Relaxed surfaces of Gd11CeSrCu3O24 (P1)

Miller indices refer to the conventional cell with roughly a = 7.0 Å, b = 7.3 Å, c = 11.1 Å, alpha = 90.6°, beta = 89.8°, gamma = 102.2°. A slab's termination, or an adsorbate's site, needn't be the most stable one. Unless it was free, the lattice is the bulk crystal's, which may come from another functional.

A (01-1) slab (2 Ce, 6 Cu, 22 Gd, 48 O and 2 Sr atoms, net moment 14 μB), relaxed in r2SCAN with the first 35 atoms held:
80
Lattice="7.0449 0 0 1.5676 13.0721 0 0 0 26.5546" pbc="T T F"
O 2.152 3.219 10.983
O 5.974 12.747 11.309
O 5.311 5.946 11.395
Gd 7.485 4.651 11.499
Sr 8.24 11.463 11.567
Gd 2.109 0.98 11.702
Cu 5.422 1.216 11.723
Cu 6.062 7.61 11.721
Gd 2.495 7.688 11.712
Gd 4.061 4.039 12.007
O 6.985 9.209 12.01
Gd 4.997 10.663 12.091
O 6.253 2.804 12.206
O 2.353 5.52 12.406
O 4.563 8.387 12.527
O 3.298 11.906 12.552
O 3.994 1.82 12.731
O 7.097 4.818 13.823
O 1.457 1.293 13.921
O 7.655 11.638 13.942
O 2.069 7.825 13.958
O 4.107 4.224 14.333
Gd 6.855 2.591 14.419
O 5.318 10.681 14.399
Gd 7.479 9.389 14.579
Ce 2.054 5.579 14.687
Gd 2.757 12.207 14.782
Cu 6.216 12.277 14.846
Gd 4.073 8.647 14.947
Gd 3.373 2.097 15.017
O 6.135 7.675 15.088
O 5.533 0.818 15.208
Gd 5.67 5.53 15.453
O 2.429 10.079 15.487
O 1.644 3.4 15.611
O 3.118 4.98 7.915
O 1.692 8.468 7.865
O 0.635 2.318 8.009
O 3.656 11.492 8.005
Gd 1.537 6.324 8.415
O 5.512 8.011 8.399
O 5.254 1.369 8.462
Gd 0.39 0.146 8.598
Ce 3.588 9.41 8.642
Gd 2.746 2.913 8.806
Cu 6.182 2.962 8.811
O 7.62 11.447 8.917
Gd 4.926 5.902 9.049
Gd 5.593 12.448 8.963
O 7.047 4.645 9.099
Gd 7.186 9.255 9.334
O 2.385 0.778 9.486
O 3.155 7.029 9.695
O 4.733 3.622 9.785
O 5.25 10.368 9.893
O 2.415 9.623 10.462
O 7.503 7.048 10.639
O 6.962 0.65 10.857
O 4.719 12.959 15.722
O 3.681 6.591 15.791
O 6.012 3.328 16.617
O 1.119 5.911 16.726
O 7.006 9.979 16.944
O 2.167 12.508 16.95
O 3.818 2.155 17.433
O 4.448 9.006 17.357
Gd 5.957 0.812 17.478
Gd 1.082 3.735 17.699
Cu 4.535 3.85 17.672
Sr 6.662 7.715 17.744
Gd 2.241 10.2 17.703
O 5.309 5.537 17.811
Cu 5.454 10.606 17.769
Gd 3.133 6.68 17.922
Gd 2.467 0.231 17.961
O 6.207 12.268 18.138
O 0.755 1.717 18.445
O 3.038 4.496 18.504
O 1.785 8.208 18.574
O 3.982 11.214 18.691

A (10-1) slab (2 Ce, 6 Cu, 22 Gd, 48 O and 2 Sr atoms, net moment 14 μB), relaxed in r2SCAN with the first 35 atoms held:
80
Lattice="7.2663 0 0 -1.6689 13.0211 0 0 0 27.2985" pbc="T T F"
O 0.806 3.148 11.495
O 2.43 6.648 11.603
O 6.003 6.612 11.669
Gd 2.442 1.621 12.032
O 0.442 0.504 12.087
Gd 2.709 11.236 12.136
Ce 6.095 1.984 12.202
Gd 4.243 5.17 12.189
Gd 0.622 5.263 12.226
Cu 1.706 8.237 12.206
Cu 5.178 8.174 12.217
Sr -1.022 11.078 12.206
O 4.327 0.495 12.687
O 0.983 9.795 12.796
O 4.408 9.701 12.921
O 6.069 4.219 13.288
O 2.487 4.536 13.636
O 4.585 7.185 13.671
O 0.988 7.298 13.662
O 2.325 1.84 14.349
O 6.228 1.606 14.439
O 2.688 11.392 14.429
O -0.874 11.454 14.535
Cu 1.742 3.502 14.983
Gd 2.786 6.622 15.041
Gd -0.86 6.869 15.045
Gd 4.302 0.523 15.068
Gd 0.936 10.147 15.143
Gd 4.499 10.274 15.236
Gd 0.696 0.438 15.32
Gd 5.997 3.596 15.527
O 0.821 5.058 15.519
O 2.737 8.8 15.747
O 4.711 5.464 15.77
O -0.95 8.904 15.752
O 6.087 3.319 7.91
O 2.446 4.283 8.342
O 0.625 7.826 8.616
O 4.115 7.814 8.589
O -1.252 11.029 8.604
O 2.258 11.227 8.596
Gd 4.193 3.214 9.155
Gd 0.672 3.361 9.187
Gd 2.412 6.457 9.193
Gd 4.144 9.929 9.228
Gd 0.559 9.854 9.294
Cu 1.572 12.758 9.252
Gd 5.996 6.871 9.439
O 2.394 1.392 9.501
Gd -1.44 12.94 9.7
O 6.201 1.764 9.784
O 4.394 5.265 9.937
O 0.413 5.361 9.959
O 5.847 8.996 10.664
O 2.333 9.23 10.75
O 4.338 11.71 10.697
O 0.742 11.997 10.715
O 4.171 2.996 11.452
O 4.439 12.635 16.422
O 0.945 12.89 16.433
O 0.945 2.689 16.49
O 4.559 2.286 16.551
O 2.576 6.505 17.306
O -0.609 6.66 17.361
O 0.866 10.256 17.611
O 4.383 10.215 17.712
Gd 0.965 4.993 17.772
Gd 2.94 1.807 17.984
Gd 2.698 8.661 18.033
Cu 3.669 11.907 17.96
Cu 0.352 11.983 17.978
Ce 4.546 5.532 18.073
Gd -0.991 8.747 18.072
O 6.206 4.066 18.184
Sr 6.445 1.621 18.351
O 1.244 0.475 18.632
O 2.881 4.027 18.586
O 4.512 0.293 18.745
O 4.515 7.541 18.888
O 0.869 8.595 19.322

A (101) slab (2 Ce, 6 Cu, 22 Gd, 48 O and 2 Sr atoms, net moment 11 μB), relaxed in r2SCAN with the first 34 atoms held:
80
Lattice="7.2663 0 0 1.2905 13.1086 0 0 0 27.0179" pbc="T T F"
O 4.299 4.154 11.351
Sr 6.244 2.467 11.484
Gd 2.709 2.6 11.595
O 0.773 4.368 11.616
O 5.88 7.897 11.652
Cu 1.552 6.06 11.762
Gd 4.054 9.304 12.016
Gd 2.226 12.53 11.954
Gd 5.807 5.614 12.088
O 2.298 7.726 12.091
Gd 7.7 9.312 12.116
Gd 5.789 12.503 12.109
O 2.688 0.615 12.752
O 6.392 0.547 12.855
O 5.814 10.41 13.077
O 2.24 10.485 13.08
O 0.632 6.27 13.395
O 6.039 3.661 13.623
O 2.658 3.119 13.882
O 4.522 6.226 13.869
O 4.396 8.871 14.48
Gd 0.774 4.205 14.6
Gd 2.597 7.394 14.583
O 8.065 8.929 14.577
Cu 4.989 10.613 14.72
Gd 6.217 7.499 14.806
Cu 1.517 10.651 14.772
O 5.654 12.384 14.774
Gd 6.294 0.735 15
Gd 2.634 0.998 14.964
Ce 4.426 4.214 15
O 2.158 12.413 14.957
O 2.499 5.334 15.575
O 4.559 2.043 15.655
O 7.762 6.623 8.119
O 6.051 9.893 8.098
O 4.217 6.654 8.186
O 2.448 12.448 8.581
O 6.085 12.652 8.647
O 5.847 2.996 8.888
Gd 4.334 11.21 8.889
Gd 7.757 11.161 8.914
Cu 1.588 1.191 8.961
Cu 5.114 1.295 8.983
O 2.26 3.006 8.998
Gd 2.343 7.632 8.991
Ce 5.981 7.836 8.987
Gd 0.514 4.584 9.107
Gd 4.169 4.565 9.167
O 3.966 9.066 9.665
O 7.988 9.008 9.778
O 6.025 5.679 9.891
O 2.291 5.77 10.122
O 4.34 1.235 10.656
O 0.957 1.338 10.695
O 4.085 11.414 11.041
O 7.607 11.412 11.056
O 0.715 2.079 15.673
O 6.331 5.433 15.79
O 4.243 10.664 16.397
O 8.098 10.774 16.445
O 2.572 7.779 16.804
O 6.175 8.154 16.868
O 4.22 4.142 17.339
Sr 6.12 11.831 17.344
Gd 2.603 11.901 17.347
O 2.955 0.414 17.437
O 6.422 0.736 17.44
Cu 7.352 2.405 17.416
O 0.917 3.983 17.408
Gd 2.545 5.688 17.799
Gd 4.471 2.076 17.875
Gd 8.1 8.762 17.92
Gd 6.214 5.403 18.049
Gd 4.294 8.738 17.952
O 2.582 10.124 18.616
O 0.708 6.639 18.661
O 4.401 6.615 18.68
O 6.339 3.06 18.765
O 6.177 9.835 18.76
